Relaxed crystal structures

PtSiO4 (R-3m), relaxed in r2SCAN:
{"group": "R-3m", "cell": {"a": 2.883, "c": 28.436}, "sites": [["Pt", "3a", 0, 0, 0], ["Si", "3b", 0, 0, 0.5], ["O", "6c", 0, 0, 0.137], ["O", "6c", 0, 0, 0.2946]]}

PtSiO4 (Cmcm), relaxed in r2SCAN:
{"group": "Cmcm", "cell": {"a": 5.309, "b": 7.818, "c": 6.259}, "sites": [["Pt", "4a", 0, 0, 0], ["Si", "4c", 0, 0.35, 0.25], ["O", "8f", 0, 0.2532, 0.0276], ["O", "8g", 0.2577, 0.4798, 0.25]]}

PtSiO4 (P21/c), relaxed in r2SCAN:
{"group": "P2_1/c", "cell": {"a": 5.176, "b": 4.453, "c": 5.163, "beta": 111.23}, "sites": [["Pt", "2a", 0, 0, 0], ["Si", "2d", 0.5, 0, 0.5], ["O", "4e", 0.8292, 0.3431, 0.1168], ["O", "4e", 0.3744, 0.3002, 0.6804]]}

PtSiO4 (P-3), relaxed in r2SCAN:
{"group": "P-3", "cell": {"a": 5.334, "c": 40.582}, "sites": [["Pt", "2c", 0, 0, 0.0537], ["Pt", "2d", "1/3", "2/3", 0.0537], ["Pt", "2d", "1/3", "2/3", 0.9463], ["Pt", "2c", 0, 0, 0.1612], ["Pt", "2d", "1/3", "2/3", 0.1612], ["Pt", "2d", "1/3", "2/3", 0.8388], ["O", "6g", 0.3333, 0, 0.0774], ["O", "6g", 0.6667, 0, 0.03], ["O", "6g", 0.3333, -0.0003, 0.1849], ["O", "6g", 0.6669, 0.0002, 0.1375], ["Si", "2c", 0, 0, 0.2758], ["Si", "2c", 0, 0, 0.3552], ["Si", "2d", "1/3", "2/3", 0.7242], ["Si", "2d", "1/3", "2/3", 0.6448], ["O", "2c", 0, 0, 0.3155], ["O", "2d", "1/3", "2/3", 0.6845], ["O", "6g", 0.3333, 0.1722, 0.263], ["O", "6g", 0.3334, 0.1667, 0.368], ["Si", "2d", "1/3", "2/3", 0.4602], ["Si", "2d", "1/3", "2/3", 0.5397], ["O", "2d", "1/3", "2/3", 0.5], ["O", "6g", 0.5001, 0.0001, 0.4475]]}

PtSiO4 (P-31m), relaxed in r2SCAN:
{"group": "P-31m", "cell": {"a": 5.331, "c": 41.941}, "sites": [["Pt", "2e", 0, 0, 0.052], ["Pt", "4h", "1/3", "2/3", 0.052], ["Pt", "2e", 0, 0, 0.3507], ["Pt", "4h", "1/3", "2/3", 0.3507], ["O", "6k", 0.3331, 0, 0.075], ["O", "6k", 0.6665, 0, 0.0291], ["O", "6k", 0.3332, 0, 0.3737], ["O", "6k", 0.6668, 0, 0.3277], ["Si", "4h", "1/3", "2/3", 0.1629], ["Si", "4h", "1/3", "2/3", 0.2398], ["O", "4h", "1/3", "2/3", 0.2014], ["O", "6k", 0.5055, 0, 0.1506], ["O", "6k", 0.4942, 0, 0.2521], ["Si", "4h", "1/3", "2/3", 0.4616], ["O", "2d", "1/3", "2/3", 0.5], ["O", "6k", 0.5059, 0, 0.4492]]}

PtSiO4 (Imma), relaxed in r2SCAN:
{"group": "Imma", "cell": {"a": 10.409, "b": 13.322, "c": 6.476}, "sites": [["Pt", "4b", 0, 0, 0.5], ["Pt", "8g", 0.25, 0.3669, 0.25], ["Si", "4e", 0.5, 0.25, 0.0596], ["Si", "8g", 0.25, 0.5787, 0.25], ["O", "8i", 0.3718, 0.25, 0.2166], ["O", "16j", 0.3647, 0.4872, 0.2181], ["O", "16j", 0.2161, 0.6398, 0.0494], ["O", "8h", 0.5, 0.3533, 0.9332]]}

PtSiO4 (Pnc2), relaxed in r2SCAN:
{"group": "Pnc2", "cell": {"a": 4.906, "b": 4.234, "c": 5.292}, "sites": [["Pt", "2a", 0, 0, 0.17], ["Si", "2b", 0.5, 0, 0.8721], ["O", "4c", 0.2037, 0.2762, 0.4099], ["O", "4c", 0.3539, 0.7433, 0.6359]]}

PtSiO4 (I41/a), relaxed in r2SCAN:
{"group": "I4_1/a", "origin": 2, "cell": {"a": 8.724, "c": 5.842}, "sites": [["Pt", "8c", 0, 0, 0], ["Si", "8d", 0, 0, 0.5], ["O", "16f", 0.148, 0.1686, 0.9732], ["O", "16f", 0.1573, 0.1456, 0.5277]]}

PtSiO4 (P-1), relaxed in r2SCAN:
{"group": "P-1", "cell": {"a": 5.338, "b": 5.339, "c": 38.81, "alpha": 88.8, "beta": 92.63, "gamma": 119.99}, "sites": [["Pt", "2i", 0.0194, 0.0011, 0.0562], ["Pt", "2i", 0.3527, 0.6678, 0.0562], ["Pt", "2i", 0.6861, 0.3344, 0.0562], ["Pt", "2i", 0.0582, 0.0035, 0.1685], ["Pt", "2i", 0.3914, 0.6698, 0.1685], ["Pt", "2i", 0.725, 0.3366, 0.1685], ["O", "2i", 0.3613, 0.0016, 0.0809], ["O", "2i", 0.0279, 0.3349, 0.0809], ["O", "2i", 0.6946, 0.6683, 0.0809], ["O", "2i", 0.6775, 0.0006, 0.0314], ["O", "2i", 0.0109, 0.6673, 0.0314], ["O", "2i", 0.3442, 0.334, 0.0314], ["O", "2i", 0.4, 0.0038, 0.1932], ["O", "2i", 0.0668, 0.3371, 0.1933], ["O", "2i", 0.7334, 0.6705, 0.1932], ["O", "2i", 0.7163, 0.0028, 0.1437], ["O", "2i", 0.0496, 0.6695, 0.1437], ["O", "2i", 0.383, 0.3362, 0.1437], ["Si", "2i", 0.4278, 0.0057, 0.2737], ["Si", "2i", 0.7608, 0.6717, 0.2736], ["Si", "2i", 0.4563, 0.0072, 0.3568], ["Si", "2i", 0.7893, 0.6734, 0.3568], ["O", "2i", 0.4427, 0.0078, 0.3152], ["O", "2i", 0.7744, 0.6713, 0.3152], ["O", "2i", 0.59, 0.3384, 0.2603], ["O", "2i", 0.0898, 0.8388, 0.2605], ["O", "2i", 0.5894, 0.8381, 0.2605], ["O", "2i", 0.6274, 0.3406, 0.3703], ["O", "2i", 0.1272, 0.8404, 0.37], ["O", "2i", 0.6273, 0.8405, 0.37], ["Si", "2i", 0.3193, 0.6664, 0.4585], ["Si", "2i", 0.6522, 0.332, 0.4584], ["O", "2i", 0.3349, 0.6697, 0.5], ["O", "2i", 0.4811, -0.0011, 0.4449], ["O", "2i", -0.0187, 0.4991, 0.4453], ["O", "2i", 0.4813, 0.4991, 0.4453]]}

PtSiO4 (P-1), relaxed in r2SCAN:
{"group": "P-1", "cell": {"a": 5.331, "b": 6.32, "c": 17.923, "alpha": 80.57, "beta": 88.4, "gamma": 89.31}, "sites": [["Pt", "2i", 0.0186, 0.0586, 0.379], ["Pt", "2i", 0.018, 0.5589, 0.3792], ["Pt", "2i", 0.4818, 0.1909, 0.6209], ["Pt", "2i", 0.4818, 0.6912, 0.621], ["Si", "2i", 0.0748, 0.0346, 0.1205], ["Si", "2i", 0.1251, 0.5711, 0.8465], ["Si", "2i", 0.2614, 0.2625, 0.9676], ["Si", "2i", 0.3788, 0.6613, 0.154], ["O", "2i", 0.1068, 0.1023, 0.9238], ["O", "2i", 0.1089, 0.8304, 0.8301], ["O", "2i", 0.1402, 0.6661, 0.6739], ["O", "2i", 0.1411, 0.1659, 0.674], ["O", "2i", 0.1515, 0.5002, 0.9375], ["O", "2i", 0.1466, 0.5016, 0.1774], ["O", "2i", 0.1773, 0.7832, 0.4321], ["O", "2i", 0.1779, 0.283, 0.4321], ["O", "2i", 0.2421, 0.1928, 0.0577], ["O", "2i", 0.2719, 0.8881, 0.1755], ["O", "2i", 0.3228, 0.4668, 0.5679], ["O", "2i", 0.3225, 0.9666, 0.568], ["O", "2i", 0.3581, 0.585, 0.3263], ["O", "2i", 0.3592, 0.0849, 0.3259], ["O", "2i", 0.3659, 0.4566, 0.8089], ["O", "2i", 0.4465, 0.7246, 0.063]]}
